Relaxed structures: R-3m Sb2Te3(0001) on R-3m UO2F2(0001)

1 cell of Sb2Te3(0001) on 1 of UO2F2(0001), with [2-1-10] along [1-210]; the film is strained by −1.9% and −1.9% in the plane and +2.0% along its normal. The learned potential PET-MAD placed the film on the substrate, for up to three pairs of terminations. DFT then relaxed up to 6 Å on each side of the interface, with the rest of the substrate held and the rest of the film rigid, and the same atoms of each slab alone.

The interface (8 F, 8 O, 6 Sb, 9 Te and 4 U atoms), relaxed in r2SCAN+rVV10:
35
Lattice="4.2003 0 0 -2.1001 3.6375 0 0 0 64" pbc="T T F"
O -2.091 3.624 7.149
F 2.101 1.199 8.933
F 0.001 2.412 8.892
U 2.104 3.629 8.903
O -2.094 3.633 10.659
O 0 2.425 12.141
F 0 0 13.937
F 2.1 1.212 13.875
U 0 2.425 13.906
O 0 2.425 15.671
O 2.1 1.212 17.082
F 0 0 18.816
U 2.1 1.212 18.847
F 0 2.425 18.877
O 2.101 1.215 20.597
O 0.007 0.011 22.144
U 0.01 0.015 23.893
F 2.11 1.228 23.941
F 0.009 2.44 23.889
O 0.012 0.02 25.662
Te 2.144 1.293 28.188
Sb 0.05 2.507 29.895
Te 0.04 0.084 31.954
Sb 2.134 1.301 33.948
Te 0.034 2.514 35.683
Te 0.034 0.089 38.772
Sb 2.134 1.301 40.507
Te 0.034 2.514 42.519
Sb 0.034 0.089 44.532
Te 2.134 1.301 46.267
Te 0.034 2.514 49.356
Sb 0.034 0.089 51.09
Te 2.133 1.304 53.099
Sb 0.034 2.519 55.109
Te 0.036 0.093 56.835

The strained slab of R-3m Sb2Te3(0001) alone (6 Sb and 9 Te atoms), relaxed in r2SCAN+rVV10:
15
Lattice="4.2003 0 0 -2.1001 3.6375 0 0 0 43.2" pbc="T T F"
Te 2.153 1.305 7.285
Sb 0.054 2.52 9.011
Te 0.052 0.096 11.02
Sb 2.153 1.307 13.028
Te 0.053 2.519 14.763
Te 0.053 0.095 17.852
Sb 2.153 1.307 19.587
Te 0.053 2.519 21.599
Sb 0.053 0.095 23.612
Te 2.153 1.307 25.347
Te 0.053 2.519 28.436
Sb 0.053 0.095 30.17
Te 2.152 1.31 32.179
Sb 0.053 2.525 34.189
Te 0.055 0.099 35.915
